Relaxed structures from a DFT study of a free-standing (-111) film of 5 cation layers cut from monoclinic (P21/c) HfO2; with 1 × (O replaced by 2 F) on each face per 44 Å² cell

They can include metastable forms, forms that only their symmetry keeps from distorting, and reference structures, such as a clean host or a free molecule. Many lattices were held, and may come from another functional. Learned potentials proposed many of the starting structures, and made any amorphous part.

A film (4 F, 20 Hf and 38 O atoms), relaxed in r2SCAN+rVV10:
62
Lattice="6.6928 0 0 3.2212 6.5086 0 0 0 29.6" pbc="T T F"
F 5.448 5.97 7.017
F 8.387 4.313 7.274
O 5.485 3.411 7.81
O 0.028 0.013 8.024
O 3.315 2.238 8.074
Hf 3.631 4.424 8.199
Hf 5.303 1.449 8.52
Hf 2.046 0.731 8.604
Hf 6.99 4.364 8.855
O 7.243 6.382 8.854
O 7.306 2.208 9.189
O 5.05 5.241 9.495
O 2.356 4.349 9.744
O 5.114 1.895 10.441
O 2.334 1.058 10.779
O 6.846 4.157 10.989
Hf 7.08 1.971 11.312
O 3.382 6.448 11.421
Hf 5.337 5.56 11.59
Hf 8.807 4.891 11.727
Hf 3.823 1.978 12.027
O 4.045 4.01 11.95
O 7.299 6.304 12.31
O 1.865 2.883 12.528
O 5.776 2.062 12.901
O 5.122 6.042 13.566
O 9.032 5.19 13.929
O 3.601 1.771 14.156
O 6.857 4.065 14.542
Hf 7.067 6.096 14.456
Hf 2.105 3.191 14.719
Hf 5.573 2.511 14.882
O 0.82 1.637 15.058
Hf 3.832 6.115 15.145
O 4.077 3.931 15.444
O 5.338 0.512 15.672
O 5.777 6.169 16.034
O 1.901 3.639 16.7
O 5.813 2.819 17.072
O 3.6 5.907 17.29
O 3.633 1.692 17.65
Hf 3.854 3.724 17.573
Hf 5.564 0.811 17.873
Hf 2.341 0.142 18.011
O 7.517 5.763 18.18
Hf 7.29 3.731 18.288
O 0.832 1.545 18.612
O 5.344 4.644 18.821
O 2.564 3.806 19.159
O 5.321 1.353 19.856
O 2.628 0.461 20.106
O 7.064 3.494 20.412
Hf 0.688 1.338 20.746
O 3.654 5.829 20.744
Hf 5.631 4.972 20.996
Hf 2.374 4.254 21.08
Hf 4.047 1.28 21.401
O 4.362 3.465 21.526
O 7.648 5.69 21.578
O 2.193 2.292 21.791
F 5.983 1.39 22.326
F 5.444 6.239 22.583

A film (4 F, 20 Hf and 38 O atoms), relaxed in r2SCAN+rVV10:
62
Lattice="6.6928 0 0 3.2212 6.5086 0 0 0 30.5" pbc="T T F"
F 5.44 6.027 7.023
F 8.377 4.348 7.295
O 5.477 3.451 7.829
O 6.711 0.051 8.041
O 3.306 2.28 8.102
Hf 3.619 4.461 8.22
Hf 5.294 1.487 8.537
Hf 2.037 0.767 8.621
Hf 6.981 4.403 8.876
O 7.232 6.42 8.863
O 7.298 2.245 9.21
O 5.04 5.282 9.512
O 2.342 4.396 9.764
O 5.107 1.915 10.461
O 2.325 1.088 10.802
O 6.835 4.193 11.009
Hf 7.07 2.005 11.331
O 3.374 6.485 11.466
Hf 5.326 5.593 11.614
Hf 8.798 4.922 11.75
O 4.029 4.038 11.946
Hf 3.817 2.01 12.047
O 7.291 6.332 12.342
O 1.854 2.913 12.549
O 5.763 2.126 12.917
O 5.118 6.017 13.6
O 9.025 5.196 13.956
O 3.593 1.789 14.172
Hf 7.056 6.111 14.485
O 6.858 4.088 14.64
Hf 2.101 3.2 14.735
Hf 5.569 2.515 14.911
O 7.497 1.643 15.028
Hf 3.821 6.129 15.181
O 4.077 3.936 15.484
O 5.328 0.523 15.693
O 5.757 6.257 16.06
O 1.929 3.533 16.739
O 5.801 2.792 17.12
O 3.594 5.881 17.315
Hf 3.843 3.705 17.607
O 3.649 1.689 17.827
Hf 5.564 0.779 17.949
Hf 2.352 0.127 18.054
O 7.484 5.714 18.117
Hf 7.31 3.695 18.297
O 0.859 1.505 18.623
O 5.324 4.627 18.856
O 2.563 3.937 19.211
O 5.397 1.04 19.942
O 2.571 0.347 20.234
O 7.033 3.384 20.348
Hf 0.656 1.255 20.772
Hf 5.633 4.828 20.92
Hf 2.331 4.194 21.171
O 3.738 5.754 21.26
O 4.346 3.334 21.439
Hf 4.024 1.263 21.623
O 7.455 5.487 21.692
O 2.117 2.271 21.807
F 6.049 1.469 22.347
F 3.724 0.93 23.477

A film (4 F, 20 Hf and 38 O atoms), relaxed in r2SCAN+rVV10:
62
Lattice="6.6928 0 0 3.2212 6.5086 0 0 0 31.3" pbc="T T F"
F 3.943 4.765 7.003
F 8.317 4.231 8.136
O 5.558 3.434 8.674
O 0.22 0.216 8.79
Hf 3.65 4.439 8.86
O 3.33 2.369 9.043
O 7.159 6.459 9.22
Hf 5.345 1.51 9.308
Hf 2.042 0.876 9.561
Hf 7.017 4.451 9.709
O 7.335 2.321 10.132
O 5.104 5.358 10.247
O 8.972 4.665 10.538
O 5.115 1.77 11.269
O 2.353 1.081 11.625
O 6.818 4.207 11.857
Hf 7.061 2.016 12.182
Hf 5.325 5.584 12.431
O 3.414 6.507 12.367
Hf 8.806 4.935 12.53
O 4.027 4.023 12.651
Hf 3.837 2.009 12.869
O 7.307 6.341 13.168
O 1.877 2.922 13.357
O 5.75 2.194 13.738
O 5.146 5.956 14.423
O 9.047 5.19 14.786
O 3.605 1.785 14.99
Hf 7.082 6.1 15.302
O 6.883 4.083 15.49
Hf 2.12 3.202 15.555
Hf 5.583 2.515 15.745
O 0.82 1.634 15.811
Hf 3.842 6.125 15.998
O 4.097 3.932 16.31
O 5.348 0.527 16.515
O 5.778 6.269 16.877
O 1.952 3.523 17.562
O 5.826 2.795 17.943
O 3.617 5.885 18.132
Hf 3.866 3.708 18.431
O 3.675 1.693 18.649
Hf 5.589 0.782 18.77
Hf 2.377 0.133 18.869
O 7.509 5.719 18.934
Hf 7.334 3.701 19.118
O 0.885 1.51 19.443
O 5.349 4.635 19.675
O 2.588 3.947 20.031
O 5.423 1.053 20.762
O 2.599 0.359 21.053
O 7.06 3.396 21.168
Hf 0.685 1.267 21.591
Hf 5.661 4.841 21.739
Hf 2.357 4.207 21.992
O 3.765 5.767 22.08
O 4.373 3.349 22.258
Hf 4.052 1.278 22.44
O 7.482 5.502 22.511
O 2.144 2.284 22.626
F 6.078 1.488 23.163
F 3.759 0.954 24.297
